Relaxed point defects in Be3Ni2Pd3 (P4/mmm)

Each is one defect in a periodic cell, named by the atoms that it adds and removes. Nearby atoms may have rearranged, and its site needn't be the most stable one. Unless it was free, the lattice is the bulk crystal's, which may come from another functional.

One Ni vacancy (Be36Ni23Pd36), relaxed in r2SCAN:
95
Lattice="5.3739 -8.0608 0 5.3739 8.0608 0 2.6869 -5.3739 12.0518" pbc="T T T"
Be 2.695 -2.713 0.008
Be 5.366 -2.66 0.008
Be 8.069 -2.661 0.008
Be 5.366 5.348 0.008
Be 5.446 -5.434 0.055
Be 0.072 0.06 0.055
Be 2.615 0.06 0.055
Be 2.616 2.627 0.054
Ni 4.063 -4.058 1.247
Ni 6.717 -3.961 1.248
Ni 1.343 -1.414 1.248
Ni 3.998 -1.316 1.247
Ni 9.436 -1.317 1.247
Ni 4.073 1.343 1.249
Ni 9.362 1.343 1.247
Ni 3.998 4.003 1.247
Ni 6.717 3.995 1.25
Ni 6.718 -1.309 1.25
Ni 6.717 1.343 1.251
Be 5.421 -8.021 2.479
Be 5.422 -5.417 2.479
Be 8.012 -5.416 2.478
Be 2.7 -2.714 2.516
Be 5.36 -2.661 2.516
Be 8.075 -2.662 2.516
Be 2.638 0.04 2.478
Be 5.377 -0.001 2.529
Be 8.057 0 2.529
Be 5.377 2.686 2.529
Be 8.057 2.685 2.53
Be 5.359 5.347 2.516
Pd 6.717 -6.72 3.942
Pd 4.037 -4.036 3.914
Pd 6.716 -4.046 3.893
Pd 9.396 -4.036 3.915
Pd 6.717 -1.35 3.925
Pd 1.343 -1.331 3.893
Pd 4.022 -1.341 3.916
Pd 9.411 -1.341 3.915
Pd 4.011 1.341 3.901
Pd 6.716 1.342 3.93
Pd 9.423 1.341 3.902
Pd 6.716 4.034 3.926
Pd 5.374 -8.065 6.028
Pd 8.062 -8.061 6.027
Pd 5.376 -5.375 6.021
Pd 8.063 -5.371 6.027
Pd 2.684 -2.682 6.016
Pd 5.377 -2.685 6.015
Pd 8.061 -2.689 6.022
Pd 10.747 -2.686 6.022
Pd 5.372 0.002 6.025
Pd 8.064 -0.002 6.025
Pd 5.37 2.687 6.025
Pd 8.062 2.683 6.018
Pd 6.719 -9.403 8.135
Pd 4.032 -6.718 8.136
Pd 6.719 -6.717 8.136
Pd 9.405 -6.714 8.137
Pd 4.032 -4.029 8.093
Pd 6.715 -4.028 8.133
Pd 9.405 -4.029 8.135
Pd 12.095 -4.028 8.133
Pd 4.031 -1.34 8.137
Pd 6.718 -1.342 8.135
Pd 9.406 -1.345 8.138
Pd 6.719 1.344 8.134
Be 8.069 -10.748 9.525
Be 5.376 -8.062 9.541
Be 8.06 -8.059 9.542
Be 5.367 -5.372 9.525
Be 8.05 -5.367 9.538
Be 10.761 -5.368 9.538
Be 5.368 -2.686 9.526
Be 8.049 -2.692 9.539
Be 10.76 -2.693 9.539
Be 5.377 0.003 9.542
Be 8.059 0 9.541
Be 8.069 2.687 9.525
Ni 6.731 -9.412 10.815
Ni 9.405 -9.416 10.83
Ni 4.031 -6.706 10.831
Ni 6.704 -6.71 10.815
Ni 9.405 -6.712 10.807
Ni 4.03 -4.03 10.759
Ni 6.686 -4.03 10.829
Ni 9.404 -4.03 10.806
Ni 12.123 -4.03 10.827
Ni 6.705 -1.35 10.815
Ni 9.404 -1.348 10.806
Ni 6.731 1.351 10.815
Be 10.745 -2.691 12.05
Be 8.063 -5.371 12.051
Be 10.745 -5.371 12.05
Be 8.063 -2.691 12.05
